Relaxed crystal structures

Ni3In2Se2 (R-3m), relaxed in PBE:
{"group": "R-3m", "cell": {"a": 5.469, "c": 14.326}, "sites": [["Ni", "9d", 0.5, 0, 0.5], ["In", "3a", 0, 0, 0], ["In", "3b", 0, 0, 0.5], ["Se", "6c", 0, 0, 0.2827]]}

NiTeSe (P3m1), relaxed in PBE:
{"group": "P3m1", "cell": {"a": 3.752, "c": 5.099}, "sites": [["Ni", "1a", 0, 0, 0], ["Se", "1b", "1/3", "2/3", 0.2263], ["Te", "1c", "2/3", "1/3", 0.7324]]}

TlNi2Se3 (P-3m1), relaxed in PBE:
{"group": "P-3m1", "cell": {"a": 7.109, "c": 6.077}, "sites": [["Ni", "1a", 0, 0, 0], ["Ni", "3e", 0.5, 0, 0], ["Tl", "2d", "1/3", "2/3", 0.3471], ["Se", "6i", 0.8294, 0.1706, 0.1938]]}

Ni2InSe3 (R-3m), relaxed in PBE:
{"group": "R-3m", "cell": {"a": 7.052, "c": 17.814}, "sites": [["Ni", "3a", 0, 0, 0], ["Ni", "9e", 0.5, 0, 0], ["In", "6c", 0, 0, 0.2217], ["Se", "18h", 0.1694, 0.8306, 0.0677]]}
